Relaxed point defects in Ag2CdGeTe2Se2 (C2)

Each is one defect in a periodic cell, named by the atoms that it adds and removes. Nearby atoms may have rearranged, and its site needn't be the most stable one. Unless it was free, the lattice is the bulk crystal's, which may come from another functional.

One interstitial Ag atom (Ag13Cd6Ge6Se12Te12, charge +1), relaxed in r2SCAN+rVV10:
49
Lattice="-4.2212 9.1504 -5.5147 4.2212 9.1504 5.5147 5.1844 0 -10.9581" pbc="T T T"
Se 1.65 10.689 -14.492
Ag 2.754 5.649 -12.484
Ag 2.555 12.064 -12.483
Te 0.696 7.695 -12.006
Cd 5.182 3.255 -10.954
Te 2.977 10.833 -10.091
Te 2.938 4.681 -9.984
Ag 0.915 8.96 -9.553
Se 5.812 7.518 -9.002
Se 5.798 13.674 -8.972
Se -1.106 10.681 -8.937
Ge 3.995 0.248 -8.313
Ge 3.876 6.358 -8.213
Ge 3.903 12.424 -8.238
Se 1.984 13.682 -7.557
Se 1.992 7.654 -7.531
Ag 0.005 6.002 -7.058
Ag 6.764 8.932 -7.066
Ag 0.119 11.953 -6.977
Te 4.802 10.82 -6.385
Te 4.81 4.804 -6.327
Te -1.987 7.834 -6.323
Cd 2.582 3.325 -5.461
Cd 2.592 9.299 -5.466
Cd 2.597 15.203 -5.47
Ag 2.59 18.008 -5.434
Te 0.36 4.829 -4.622
Te 7.203 7.829 -4.613
Te 0.383 10.818 -4.548
Ag 5.18 6.018 -3.921
Ag -1.586 8.931 -3.861
Ag 5.115 11.926 -3.942
Se 3.195 7.654 -3.403
Se 3.221 13.655 -3.406
Ge 1.306 6.361 -2.72
Ge 1.301 12.412 -2.697
Ge 1.201 0.246 -2.619
Se 6.295 10.653 -1.977
Se -0.579 13.68 -1.96
Se -0.617 7.533 -1.922
Ag 4.297 8.905 -1.365
Te 2.249 4.675 -0.96
Te 2.242 10.818 -0.856
Cd 0.019 9.313 0.021
Cd 0.02 15.427 0.017
Te 4.486 7.668 1.097
Ag 2.656 12.045 1.529
Ag 2.41 5.608 1.553
Se 3.537 10.681 3.552

One interstitial Cd atom (Ag12Cd7Ge6Se12Te12, charge +2), relaxed in r2SCAN+rVV10:
49
Lattice="-4.2212 9.1504 -5.5147 4.2212 9.1504 5.5147 5.1844 0 -10.9581" pbc="T T T"
Se 1.678 10.65 -14.525
Ag 2.587 12.057 -12.552
Ag 2.764 5.674 -12.48
Te 0.637 7.692 -11.974
Te 2.968 10.872 -10.135
Te 2.943 4.671 -9.998
Ag 0.938 9.031 -9.536
Se 5.811 7.547 -9.033
Se -1.155 10.721 -8.903
Se 5.769 13.702 -8.943
Ge 4.013 0.224 -8.398
Ge 3.888 6.369 -8.251
Ge 3.893 12.411 -8.244
Se 1.996 7.651 -7.558
Se 1.974 13.686 -7.597
Ag 0.08 5.977 -7.001
Ag 6.759 8.874 -7.043
Ag 0.134 11.999 -6.926
Te 4.848 4.808 -6.383
Te 4.8 10.792 -6.413
Te -1.989 7.772 -6.347
Cd 2.59 3.447 -5.488
Cd 2.594 9.28 -5.481
Cd 2.595 15.124 -5.481
Cd 2.589 18.246 -5.479
Te 0.335 4.804 -4.582
Te 7.173 7.768 -4.613
Te 0.388 10.791 -4.548
Ag 5.103 5.973 -3.959
Ag 5.049 12 -4.035
Ag -1.58 8.88 -3.916
Se 3.188 7.648 -3.404
Se 3.211 13.687 -3.363
Ge 1.295 6.366 -2.713
Ge 1.292 12.412 -2.718
Ge 1.17 0.225 -2.562
Se 6.332 10.715 -2.06
Se -0.586 13.701 -2.019
Se -0.628 7.547 -1.931
Ag 4.239 9.023 -1.42
Te 2.24 4.67 -0.964
Te 2.217 10.875 -0.825
Cd -0.002 3.243 -0.002
Cd 0 9.328 -0.004
Cd 0 15.388 -0.004
Te 4.547 7.685 1.018
Ag 2.417 5.671 1.518
Ag 2.596 12.058 1.595
Se 3.502 10.646 3.565

One interstitial Cd atom (Ag12Cd7Ge6Se12Te12, charge +1, atomic moments summing to 0.7 μB), relaxed in r2SCAN+rVV10:
49
Lattice="-4.2212 9.1504 -5.5147 4.2212 9.1504 5.5147 5.1844 0 -10.9581" pbc="T T T"
Se 1.727 10.685 -14.544
Ag 2.57 12.096 -12.56
Ag 2.773 5.643 -12.449
Te 0.634 7.612 -11.924
Te 2.975 10.871 -10.161
Te 2.957 4.635 -9.97
Ag 0.943 9.031 -9.554
Se 5.81 7.53 -9.039
Se -1.098 10.751 -8.929
Se 5.767 13.715 -8.938
Ge 4.035 0.254 -8.368
Ge 3.891 12.407 -8.258
Ge 3.881 6.363 -8.245
Se 1.994 7.659 -7.556
Se 1.974 13.676 -7.596
Ag 6.76 8.87 -7.061
Ag 0.048 6.011 -7.021
Ag 0.15 11.981 -6.92
Te 4.831 4.826 -6.359
Te 4.792 10.784 -6.426
Te -2.005 7.786 -6.334
Cd 2.588 3.416 -5.485
Cd 2.594 9.281 -5.48
Cd 2.593 15.121 -5.48
Cd 2.592 18.243 -5.482
Te 0.349 4.83 -4.604
Te 7.19 7.783 -4.629
Te 0.396 10.783 -4.535
Ag 5.032 11.983 -4.041
Ag 5.137 6.007 -3.942
Ag -1.578 8.874 -3.9
Se 3.192 7.657 -3.404
Se 3.209 13.678 -3.363
Ge 1.302 6.364 -2.717
Ge 1.293 12.408 -2.704
Ge 1.15 0.25 -2.593
Se 6.272 10.751 -2.031
Se -0.584 13.714 -2.023
Se -0.628 7.53 -1.924
Ag 4.236 9.027 -1.402
Te 2.227 4.636 -0.992
Te 2.208 10.872 -0.8
Cd -0.001 3.239 -0.003
Cd -0.001 9.316 -0.003
Cd -0.001 15.396 -0.003
Te 4.548 7.614 0.971
Ag 2.407 5.643 1.489
Ag 2.613 12.096 1.601
Se 3.46 10.68 3.579

One interstitial Ge atom (Ag12Cd6Ge7Se12Te12, charge +2), loosely relaxed in r2SCAN+rVV10:
49
Lattice="-4.2212 9.1504 -5.5147 4.2212 9.1504 5.5147 5.1844 0 -10.9581" pbc="T T T"
Se 1.645 10.718 -14.591
Ag 2.477 5.891 -12.58
Ag 2.46 11.858 -12.412
Te 0.605 7.909 -11.995
Cd 5.183 9.192 -10.945
Te 2.986 4.852 -10.098
Te 2.96 10.681 -10.022
Ag 0.872 8.847 -9.372
Se -1.09 10.654 -9.004
Se 5.744 13.606 -8.973
Se 5.826 7.572 -8.881
Ge 3.963 0.349 -8.355
Ge 3.92 6.333 -8.172
Ge 3.836 12.379 -8.23
Se 1.863 13.527 -7.494
Se 1.971 7.504 -7.381
Ag 0.386 5.381 -7.119
Ag -0.285 12 -6.974
Ag 6.512 9.113 -6.939
Cd 2.26 15.974 -6.694
Te -2.048 7.864 -6.364
Te 4.786 4.702 -6.329
Te 4.74 11.029 -6.178
Cd 2.52 3.228 -5.526
Cd 2.629 9.313 -5.442
Te 7.258 7.83 -4.643
Te 0.399 10.834 -4.612
Te 0.29 4.666 -4.518
Ag 5.343 5.94 -3.932
Ag -1.541 9.023 -3.85
Ag 5.277 12.257 -3.704
Se 3.231 7.55 -3.508
Se 3.016 13.655 -3.532
Ge 3.094 16.209 -3.381
Ge 1.305 6.333 -2.769
Ge 1.173 0.431 -2.651
Ge 1.234 12.294 -2.623
Se -0.628 7.51 -2
Se 6.202 10.567 -1.98
Se -0.656 13.518 -1.877
Ag 4.308 8.73 -1.45
Te 2.254 4.909 -0.803
Te 2.262 10.68 -0.839
Cd 0.041 3.388 -0.007
Cd -0.004 15.323 -0.007
Te 4.671 7.717 1.09
Ag 2.487 11.851 1.575
Ag 2.624 5.846 1.754
Se 3.498 10.709 3.659

One interstitial Ge atom (Ag12Cd6Ge7Se12Te12, charge +1, atomic moments summing to 0.6 μB), loosely relaxed in r2SCAN+rVV10:
49
Lattice="-4.2212 9.1504 -5.5147 4.2212 9.1504 5.5147 5.1844 0 -10.9581" pbc="T T T"
Se 1.669 10.705 -14.605
Ag 2.445 5.907 -12.557
Ag 2.47 11.855 -12.422
Te 0.592 7.927 -11.978
Te 2.987 4.87 -10.078
Te 3.01 10.639 -10.059
Ag 0.891 8.895 -9.343
Se -1.121 10.616 -8.967
Se 5.739 13.599 -8.954
Se 5.837 7.578 -8.866
Ge 3.984 0.342 -8.365
Ge 3.839 12.337 -8.246
Ge 3.926 6.34 -8.148
Se 1.886 13.487 -7.499
Se 1.963 7.499 -7.375
Ag 0.287 5.424 -7.074
Ag -0.307 12.026 -6.999
Ag 6.535 9.113 -6.917
Cd 2.251 15.951 -6.726
Te 4.815 4.707 -6.311
Te -2.049 7.828 -6.349
Te 4.722 11.012 -6.171
Cd 2.591 3.179 -5.483
Cd 2.608 9.292 -5.449
Te 7.261 7.806 -4.63
Te 0.412 10.87 -4.634
Te 0.331 4.596 -4.522
Ag 5.32 5.928 -3.898
Ag -1.468 9.034 -3.878
Ag 5.241 12.29 -3.711
Se 3.212 7.548 -3.497
Se 2.999 13.705 -3.539
Ge 3.089 16.276 -3.376
Ge 1.291 6.31 -2.782
Ge 1.053 0.419 -2.628
Ge 1.243 12.315 -2.624
Se -0.642 7.492 -2.011
Se 6.235 10.603 -2.012
Se -0.674 13.524 -1.885
Ag 4.377 8.758 -1.491
Te 2.29 10.656 -0.868
Te 2.236 4.919 -0.794
Cd 0.032 3.402 0.02
Cd 0.05 9.159 -0.014
Cd 0.007 15.303 -0.005
Te 4.707 7.673 1.006
Ag 2.458 11.842 1.534
Ag 2.645 5.889 1.758
Se 3.398 10.805 3.701

Se in place of one Ag atom (Ag11Cd6Ge6Se13Te12, charge +1), loosely relaxed in r2SCAN+rVV10:
48
Lattice="-4.2212 9.1504 -5.5147 4.2212 9.1504 5.5147 5.1844 0 -10.9581" pbc="T T T"
Se 1.353 10.708 -14.589
Ag 2.597 11.853 -12.562
Ag 2.757 5.956 -12.513
Te 0.603 7.774 -11.915
Cd 4.966 15.208 -10.938
Te 2.991 4.754 -10.081
Te 3.019 10.801 -10.075
Ag 0.949 8.936 -9.493
Se 5.845 7.554 -9.011
Se -0.972 10.65 -8.918
Se 5.806 13.714 -8.899
Ge 3.944 6.339 -8.232
Ge 3.93 12.411 -8.206
Se 2.096 7.674 -7.5
Se 1.992 13.592 -7.462
Ag 6.622 8.98 -7.017
Ag 0.103 6.117 -6.852
Ag 0.123 11.807 -6.836
Te 4.862 4.654 -6.43
Te -2.235 7.729 -6.417
Te 4.86 10.961 -6.25
Cd 2.648 3.172 -5.466
Cd 2.621 15.37 -5.531
Cd 2.677 9.351 -5.434
Te 0.472 4.716 -4.562
Te 7.107 7.778 -4.612
Te 0.466 10.751 -4.4
Se -2.362 8.87 -4.056
Ag 5.287 5.738 -3.972
Ag 5.119 12.184 -3.795
Se 3.344 7.505 -3.547
Se 3.211 13.916 -3.307
Ge 1.279 0.296 -2.843
Ge 1.447 6.323 -2.749
Ge 7.945 9.317 -2.683
Ge 1.395 12.469 -2.719
Se -0.461 7.601 -2.135
Se -0.623 13.581 -2.045
Se 6.121 10.631 -1.938
Ag 4.077 8.953 -1.548
Te 2.367 4.706 -0.904
Te 2.26 10.926 -0.791
Cd -0.02 3.412 -0.313
Cd 0.047 9.29 -0.071
Te 4.628 7.776 0.875
Ag 2.657 5.873 1.538
Ag 2.656 12.072 1.649
Se 3.582 10.56 3.54

Se in place of one Ge atom (Ag12Cd6Ge5Se13Te12, charge +1, atomic moments summing to 0.7 μB), relaxed in r2SCAN+rVV10:
48
Lattice="-4.2212 9.1504 -5.5147 4.2212 9.1504 5.5147 5.1844 0 -10.9581" pbc="T T T"
Se 1.855 10.606 -14.551
Ag 2.575 12.036 -12.55
Ag 2.64 5.832 -12.509
Te 0.687 7.733 -11.91
Cd 5.126 15.385 -10.969
Cd 5.121 9.261 -10.918
Te 3.002 4.689 -10.081
Te 2.947 10.868 -10.09
Ag 0.999 8.917 -9.495
Se -0.997 10.591 -8.978
Se 5.765 13.703 -8.953
Se 5.788 7.566 -8.93
Se 3.893 0.418 -8.22
Ge 3.89 6.309 -8.218
Ge 3.893 12.419 -8.217
Se 1.992 7.565 -7.505
Se 2.02 13.705 -7.485
Ag -0.042 12.106 -7.109
Ag -0.077 5.99 -7.028
Ag 6.783 8.913 -6.937
Te 4.776 4.686 -6.358
Te -2.077 7.797 -6.356
Te 4.837 10.867 -6.344
Cd 2.531 3.127 -5.461
Cd 2.661 9.261 -5.519
Cd 2.656 15.389 -5.469
Te 0.491 10.905 -4.691
Te 0.387 4.759 -4.626
Te 7.095 7.726 -4.525
Ag -1.317 8.97 -4.006
Ag 5.138 5.826 -3.93
Ag 5.211 12.035 -3.882
Se 3.191 7.55 -3.487
Se 3.207 13.692 -3.447
Ge 1.299 0.224 -2.738
Ge 1.297 6.293 -2.74
Ge 1.299 12.443 -2.74
Se -0.595 7.552 -1.994
Se -0.609 13.693 -2.035
Se 5.927 10.601 -1.884
Ag 3.913 8.966 -1.475
Te 2.207 4.761 -0.854
Te 2.107 10.904 -0.79
Cd 0.063 3.13 -0.017
Te 4.674 7.798 0.878
Ag 2.672 5.992 1.546
Ag 2.641 12.1 1.629
Se 3.593 10.589 3.502

Te in place of one Ag atom (Ag11Cd6Ge6Se12Te13, charge +3), loosely relaxed in r2SCAN+rVV10:
48
Lattice="-4.2212 9.1504 -5.5147 4.2212 9.1504 5.5147 5.1844 0 -10.9581" pbc="T T T"
Ag 2.672 5.946 -12.662
Ag 2.519 11.84 -12.546
Te 0.732 7.923 -12.055
Te 2.89 4.808 -10.182
Te 2.974 10.76 -10.089
Ag 0.988 8.843 -9.49
Se 5.442 1.915 -9.145
Se -0.976 10.531 -8.99
Se 5.801 13.601 -8.961
Se 5.838 7.523 -8.922
Ge 3.778 0.317 -8.31
Ge 3.928 6.252 -8.276
Ge 3.881 12.384 -8.218
Se 1.992 7.467 -7.537
Se 1.981 13.624 -7.433
Ag -0.065 12.001 -7.076
Ag -0.039 5.815 -6.997
Ag 6.481 8.998 -6.911
Te 4.843 4.683 -6.344
Te -1.925 7.847 -6.267
Te 4.693 10.923 -6.199
Cd 2.624 9.114 -5.551
Cd 2.716 15.467 -5.607
Cd 2.641 3.109 -5.48
Te 0.431 4.636 -4.583
Te 7.263 7.773 -4.618
Te 0.345 10.824 -4.612
Ag 5.385 5.832 -3.94
Ag 5.149 12.193 -3.772
Se 3.362 7.508 -3.552
Se 3.053 13.751 -3.469
Te -1.813 9.441 -3.303
Ge 1.503 6.239 -2.849
Ge 1.315 0.192 -2.726
Ge 1.231 12.457 -2.624
Se 6.111 10.612 -1.96
Se -0.352 7.498 -1.939
Se -0.691 13.645 -1.933
Ag 4.134 8.898 -1.52
Te 2.25 10.855 -0.855
Te 2.268 4.764 -0.849
Cd -0.179 3.455 -0.524
Cd 0.089 15.372 0.02
Cd 0.104 9.306 0.117
Te 4.709 7.746 0.898
Ag 2.711 5.939 1.606
Ag 2.64 11.929 1.634
Se 3.55 10.455 3.542

Te in place of one Ag atom (Ag11Cd6Ge6Se12Te13, charge +1), loosely relaxed in r2SCAN+rVV10:
48
Lattice="-4.2212 9.1504 -5.5147 4.2212 9.1504 5.5147 5.1844 0 -10.9581" pbc="T T T"
Se 1.332 10.72 -14.565
Ag 2.601 11.863 -12.571
Ag 2.614 5.927 -12.47
Te 0.567 7.809 -11.867
Cd 4.903 15.243 -10.929
Te 3.004 4.743 -10.058
Te 3.024 10.816 -10.075
Ag 0.963 8.978 -9.445
Se 5.867 7.547 -9.014
Se -0.98 10.69 -8.945
Se 5.785 13.72 -8.916
Ge 3.955 6.354 -8.233
Ge 3.921 12.419 -8.2
Se 2.106 7.681 -7.494
Se 1.982 13.595 -7.452
Ag 6.685 8.966 -7.038
Ag 0.155 6.078 -6.896
Ag 0.137 11.771 -6.847
Te -2.282 7.589 -6.663
Te 4.868 4.679 -6.426
Te 4.867 10.927 -6.284
Cd 2.639 3.227 -5.478
Cd 2.595 15.373 -5.519
Cd 2.653 9.38 -5.438
Te 0.44 4.74 -4.562
Te 7.069 7.812 -4.584
Te 0.459 10.787 -4.372
Ag 5.27 5.742 -3.955
Te -2.254 8.689 -4.034
Ag 5.155 12.12 -3.832
Se 3.319 7.517 -3.565
Se 3.27 13.882 -3.36
Ge 1.273 0.32 -2.908
Ge 1.456 6.309 -2.742
Ge 7.931 9.34 -2.658
Ge 1.418 12.515 -2.719
Se -0.62 13.594 -2.036
Se -0.435 7.503 -1.936
Se 6.109 10.646 -1.909
Ag 4.053 8.965 -1.581
Te 2.396 4.695 -0.914
Te 2.283 10.963 -0.8
Cd 0.005 3.414 -0.273
Cd 0.096 9.354 -0.01
Te 4.591 7.795 0.827
Ag 2.674 5.852 1.528
Ag 2.639 12.076 1.662
Se 3.605 10.581 3.54

Te in place of one Ag atom (Ag11Cd6Ge6Se12Te13, charge +2, atomic moments summing to 0.7 μB), loosely relaxed in r2SCAN+rVV10:
48
Lattice="-4.2212 9.1504 -5.5147 4.2212 9.1504 5.5147 5.1844 0 -10.9581" pbc="T T T"
Ag 2.625 5.929 -12.659
Ag 2.701 11.897 -12.476
Te 0.726 7.918 -12.018
Cd 5.3 9.352 -10.73
Te 2.939 4.775 -10.192
Te 2.961 10.78 -10.005
Ag 0.962 8.85 -9.453
Se -1.015 10.562 -9.066
Se 5.465 1.885 -9.043
Se 5.766 13.641 -8.995
Se 5.852 7.502 -8.894
Ge 3.797 0.308 -8.297
Ge 3.921 6.241 -8.264
Ge 3.885 12.406 -8.184
Se 1.944 7.404 -7.543
Se 1.969 13.615 -7.396
Ag -0.052 11.937 -7.101
Ag -0.349 6.007 -6.989
Ag 6.537 8.98 -6.896
Te 4.891 4.699 -6.346
Te -2.013 8.06 -6.283
Te 4.693 10.882 -6.217
Cd 2.595 9.09 -5.603
Cd 2.665 3.166 -5.535
Cd 2.755 15.42 -5.543
Te 0.442 4.7 -4.697
Te 7.249 7.754 -4.587
Te 0.307 10.771 -4.593
Ag 5.347 5.824 -3.903
Ag 5.256 12.107 -3.813
Se 3.316 7.497 -3.564
Se 3.14 13.677 -3.483
Te -1.71 9.421 -3.031
Ge 1.472 6.197 -2.855
Ge 1.278 0.189 -2.833
Ge 1.255 12.449 -2.694
Se -0.62 13.714 -1.989
Se 6.119 10.584 -1.931
Se -0.312 7.414 -1.772
Ag 4.066 8.938 -1.575
Te 2.242 4.676 -0.89
Te 2.21 10.867 -0.868
Cd -0.142 3.266 -0.439
Cd 0.127 15.459 -0.022
Te 4.708 7.73 0.795
Ag 2.715 5.93 1.508
Ag 2.668 12.069 1.559
Se 3.505 10.472 3.388

Te in place of one Ge atom (Ag12Cd6Ge5Se12Te13, charge +2), relaxed in r2SCAN+rVV10:
48
Lattice="-4.2212 9.1504 -5.5147 4.2212 9.1504 5.5147 5.1844 0 -10.9581" pbc="T T T"
Se 1.984 10.611 -14.646
Ag 2.55 12.008 -12.571
Ag 2.714 5.78 -12.537
Te 0.744 7.695 -11.898
Cd 5.102 15.365 -10.998
Cd 5.089 9.264 -10.895
Te 3.001 4.669 -10.084
Te 2.921 10.882 -10.085
Ag 0.981 8.91 -9.491
Se -0.989 10.589 -8.966
Se 5.75 13.717 -8.963
Se 5.777 7.562 -8.926
Te 3.893 0.461 -8.222
Ge 3.889 6.293 -8.217
Ge 3.893 12.424 -8.219
Se 2 7.561 -7.509
Se 2.04 13.723 -7.475
Ag -0.04 12.152 -7.131
Ag -0.077 6.011 -7.04
Ag 6.794 8.909 -6.941
Te 4.774 4.665 -6.353
Te -2.101 7.784 -6.359
Te 4.859 10.883 -6.348
Cd 2.692 9.262 -5.544
Cd 2.515 3.154 -5.405
Cd 2.68 15.372 -5.438
Te 0.525 10.921 -4.724
Te 0.373 4.795 -4.624
Te 7.038 7.688 -4.539
Ag -1.214 8.941 -4.049
Ag 5.066 5.774 -3.901
Ag 5.233 12.006 -3.86
Se 3.189 7.566 -3.495
Se 3.224 13.671 -3.43
Ge 1.299 0.229 -2.737
Ge 1.297 6.312 -2.742
Ge 1.298 12.44 -2.741
Se -0.627 13.672 -2.054
Se -0.591 7.569 -1.986
Se 5.801 10.605 -1.79
Ag 3.811 8.94 -1.434
Te 2.225 4.798 -0.858
Te 2.073 10.922 -0.757
Cd 0.079 3.16 -0.072
Te 4.697 7.789 0.881
Ag 2.671 6.016 1.559
Ag 2.645 12.141 1.653
Se 3.585 10.586 3.496

Te in place of one Ge atom (Ag12Cd6Ge5Se12Te13, charge +1, atomic moments summing to 0.7 μB), relaxed in r2SCAN+rVV10:
48
Lattice="-4.2212 9.1504 -5.5147 4.2212 9.1504 5.5147 5.1844 0 -10.9581" pbc="T T T"
Se 2.004 10.636 -14.653
Ag 2.579 11.994 -12.557
Ag 2.696 5.764 -12.514
Te 0.734 7.705 -11.89
Cd 5.11 15.384 -10.989
Cd 5.074 9.28 -10.915
Te 3.001 4.658 -10.066
Te 2.909 10.883 -10.07
Ag 0.994 8.89 -9.469
Se 5.77 7.562 -8.954
Se -0.992 10.587 -8.982
Se 5.759 13.715 -8.971
Te 3.892 0.496 -8.221
Ge 3.889 6.294 -8.218
Ge 3.893 12.442 -8.217
Se 2.009 7.56 -7.482
Se 2.027 13.719 -7.466
Ag -0.052 12.126 -7.129
Ag -0.074 5.997 -7.036
Ag 6.785 8.889 -6.965
Te 4.776 4.654 -6.373
Te -2.092 7.781 -6.371
Te 4.873 10.882 -6.364
Cd 2.706 9.28 -5.522
Cd 2.517 3.166 -5.42
Cd 2.673 15.388 -5.447
Te 0.534 10.926 -4.717
Te 0.373 4.791 -4.617
Te 7.048 7.7 -4.546
Ag -1.204 8.933 -4.06
Ag 5.084 5.758 -3.926
Ag 5.205 11.993 -3.876
Se 3.2 7.555 -3.491
Se 3.218 13.681 -3.437
Ge 1.297 0.234 -2.738
Ge 1.299 6.324 -2.74
Ge 1.298 12.448 -2.74
Se -0.602 7.556 -1.99
Se -0.621 13.683 -2.045
Se 5.78 10.633 -1.782
Ag 3.804 8.931 -1.422
Te 2.224 4.792 -0.862
Te 2.064 10.923 -0.765
Cd 0.079 3.17 -0.056
Te 4.688 7.782 0.892
Ag 2.668 6.001 1.556
Ag 2.653 12.119 1.648
Se 3.587 10.587 3.508

Ag in place of one Se atom (Ag13Cd6Ge6Se11Te12, charge +1), loosely relaxed in r2SCAN+rVV10:
48
Lattice="-4.2212 9.1504 -5.5147 4.2212 9.1504 5.5147 5.1844 0 -10.9581" pbc="T T T"
Ag 1.229 9.799 -15.928
Ag 2.473 5.947 -12.586
Te 0.592 7.891 -11.953
Ag 2.972 12.321 -12.021
Cd 5.168 9.262 -10.952
Cd 5.001 15.337 -10.872
Te 2.882 4.779 -10.132
Te 2.942 10.696 -9.938
Ag 0.913 8.757 -9.418
Se -0.979 10.583 -8.971
Se 5.786 13.601 -8.975
Se 5.763 7.584 -8.905
Ge 4.035 0.437 -8.338
Ge 3.878 6.283 -8.235
Ge 3.896 12.384 -8.166
Se 2.036 13.732 -7.52
Se 1.995 7.528 -7.418
Ag 0.031 12.099 -7.13
Ag -0.106 6.004 -6.867
Ag 6.619 8.872 -6.817
Te 4.767 4.494 -6.536
Te -2.159 7.875 -6.232
Te 4.834 10.908 -6.228
Cd 2.534 3.07 -5.517
Cd 2.642 9.285 -5.455
Cd 2.68 15.439 -5.51
Te 0.472 10.978 -4.658
Te 0.387 4.651 -4.572
Te 7.075 7.71 -4.409
Ag 5.126 5.644 -4.114
Ag -1.328 9.091 -3.929
Ag 5.161 12.09 -3.77
Se 3.241 7.457 -3.546
Se 3.212 13.809 -3.384
Ge 1.329 0.205 -2.794
Ge 1.298 6.306 -2.774
Ge 1.369 12.462 -2.695
Se -0.508 13.828 -2.128
Se -0.615 7.54 -2.006
Se 6.185 10.549 -1.993
Ag 4.174 8.903 -1.643
Te 2.211 4.731 -0.896
Te 2.21 10.783 -0.873
Cd -0.169 3.468 -0.307
Te 4.64 7.816 0.841
Ag 2.586 6.034 1.449
Ag 2.609 11.945 1.573
Se 3.585 10.506 3.555

Ag in place of one Se atom (Ag13Cd6Ge6Se11Te12, charge +3), loosely relaxed in r2SCAN+rVV10:
48
Lattice="-4.2212 9.1504 -5.5147 4.2212 9.1504 5.5147 5.1844 0 -10.9581" pbc="T T T"
Ag 2.583 6.024 -12.518
Ag 2.995 12.546 -12.022
Te 0.633 7.856 -11.846
Cd 5.202 9.313 -10.93
Cd 5.077 15.178 -10.88
Ag 5.003 0.107 -10.497
Te 2.879 4.763 -10.101
Te 2.987 10.822 -10.01
Ag 1.021 8.929 -9.383
Se 5.742 7.629 -8.887
Se -0.978 10.602 -8.945
Se 5.836 13.634 -8.87
Ge 3.795 0.135 -8.215
Ge 3.865 6.319 -8.224
Ge 3.956 12.366 -8.139
Se 2.12 13.77 -7.464
Se 1.987 7.553 -7.428
Ag 0.041 12.267 -7.229
Ag -0.106 6.048 -6.9
Ag 6.659 8.757 -6.743
Te 4.708 4.473 -6.549
Te -2.187 7.878 -6.218
Te 4.895 10.866 -6.232
Cd 2.703 9.261 -5.465
Cd 2.493 3.082 -5.434
Cd 2.71 15.413 -5.382
Te 0.55 11.014 -4.791
Te 0.362 4.713 -4.586
Te 6.992 7.442 -4.397
Ag 5.011 5.43 -4.021
Ag -1.117 9.069 -4.018
Ag 5.202 12.034 -3.781
Se 3.286 7.446 -3.533
Se 3.283 13.757 -3.373
Ge 1.34 0.212 -2.778
Ge 1.317 6.331 -2.776
Ge 1.363 12.471 -2.771
Se -0.465 13.921 -2.255
Se -0.562 7.609 -1.994
Se 6.135 10.518 -1.943
Ag 4.025 9.012 -1.64
Te 2.187 4.769 -0.894
Te 2.182 10.902 -0.859
Cd -0.269 3.548 -0.569
Te 4.691 7.865 0.784
Ag 2.566 6.168 1.38
Ag 2.639 12.012 1.613
Se 3.558 10.486 3.533

Ag in place of one Se atom (Ag13Cd6Ge6Se11Te12, charge -1), loosely relaxed in r2SCAN+rVV10:
48
Lattice="-4.2212 9.1504 -5.5147 4.2212 9.1504 5.5147 5.1844 0 -10.9581" pbc="T T T"
Ag 1.464 11.413 -13.694
Ge -0.242 9.512 -13.317
Ag 2.738 6.167 -12.435
Te 0.457 7.581 -11.609
Cd 5.008 9.146 -10.997
Cd 5.12 15.275 -10.923
Ag 4.917 0.53 -10.403
Te 2.981 11.03 -10.302
Te 3.274 4.623 -10.236
Ag 1.378 8.994 -9.459
Se -0.89 10.53 -8.944
Se 5.721 7.681 -8.8
Se 5.805 13.738 -8.795
Ge 3.939 6.179 -8.256
Ge 3.92 12.364 -8.244
Se 2.012 7.404 -7.492
Se 2.011 13.628 -7.53
Ag -0.236 12.198 -7.081
Ag -0.184 6.016 -6.809
Ag 6.985 9.085 -6.749
Te 4.947 4.455 -6.526
Te 4.854 10.88 -6.294
Te -2.101 7.94 -6.177
Cd 2.729 9.172 -5.597
Cd 2.651 3.066 -5.452
Cd 2.52 15.161 -5.352
Te 0.651 10.941 -4.735
Te 0.493 4.659 -4.543
Ag -1.891 10.142 -4.377
Te 7.199 7.725 -4.331
Ag 5.148 5.643 -4.076
Ag 5.39 12.155 -3.861
Se 3.292 7.49 -3.604
Se 3.234 13.643 -3.257
Ge 1.354 0.199 -2.777
Ge 1.3 6.408 -2.789
Ge 1.304 12.377 -2.634
Se -0.602 7.795 -2.369
Se 6.014 10.567 -1.866
Se -0.67 13.481 -1.882
Ag 4.092 8.818 -1.53
Te 2.362 5.15 -0.767
Te 2.11 10.688 -0.814
Cd 0.629 3.175 0.187
Te 4.606 7.734 0.944
Ag 2.516 12.089 1.464
Ag 2.601 6.058 1.982
Se 3.76 10.768 3.414

Ag in place of one Se atom (Ag13Cd6Ge6Se11Te12, charge -3), loosely relaxed in r2SCAN+rVV10:
48
Lattice="-4.2212 9.1504 -5.5147 4.2212 9.1504 5.5147 5.1844 0 -10.9581" pbc="T T T"
Ag 1.369 10.958 -13.451
Ag 2.712 6.189 -12.43
Te 0.3 7.468 -11.721
Cd 4.856 9.101 -11.126
Te 2.763 10.913 -11.07
Cd 5.39 2.771 -10.547
Cd 5.238 15.347 -10.538
Te 3.152 4.668 -10.188
Ag 1.311 9.019 -9.674
Se 5.617 7.7 -8.902
Se -0.954 10.454 -8.911
Se 5.84 13.656 -8.669
Ge 3.788 12.181 -8.424
Ge 3.837 6.225 -8.212
Ge 3.787 0.146 -8.029
Se 1.969 7.61 -7.543
Se 1.909 13.549 -7.462
Ag -0.196 12.056 -7.03
Ag -0.15 6.157 -6.851
Ag 6.732 9.049 -6.891
Te 4.871 4.509 -6.502
Te 4.796 10.896 -6.187
Te -2.108 7.97 -6.099
Cd 2.671 2.96 -5.463
Cd 2.794 9.144 -5.448
Cd 2.449 15.019 -5.346
Te 0.517 4.62 -4.679
Te 0.674 10.92 -4.589
Te 7.175 7.715 -4.527
Ag -1.961 10.038 -4.321
Ag 5.327 5.654 -4.055
Ag 5.455 12.04 -3.789
Se 3.28 7.367 -3.522
Ag -1.883 12.564 -3.273
Se 3.373 13.626 -3.229
Ge 1.27 6.271 -2.799
Ge 1.259 0.18 -2.674
Ge 1.432 12.419 -2.56
Se -0.599 7.713 -2.458
Se -0.238 14.026 -1.987
Se 5.957 10.44 -1.816
Ag 3.89 8.847 -1.504
Te 2.021 4.752 -0.829
Te 2.025 10.719 -0.667
Te 4.643 7.771 0.929
Ag 2.477 6.162 1.49
Ag 2.641 12.099 1.619
Se 3.63 10.641 3.579
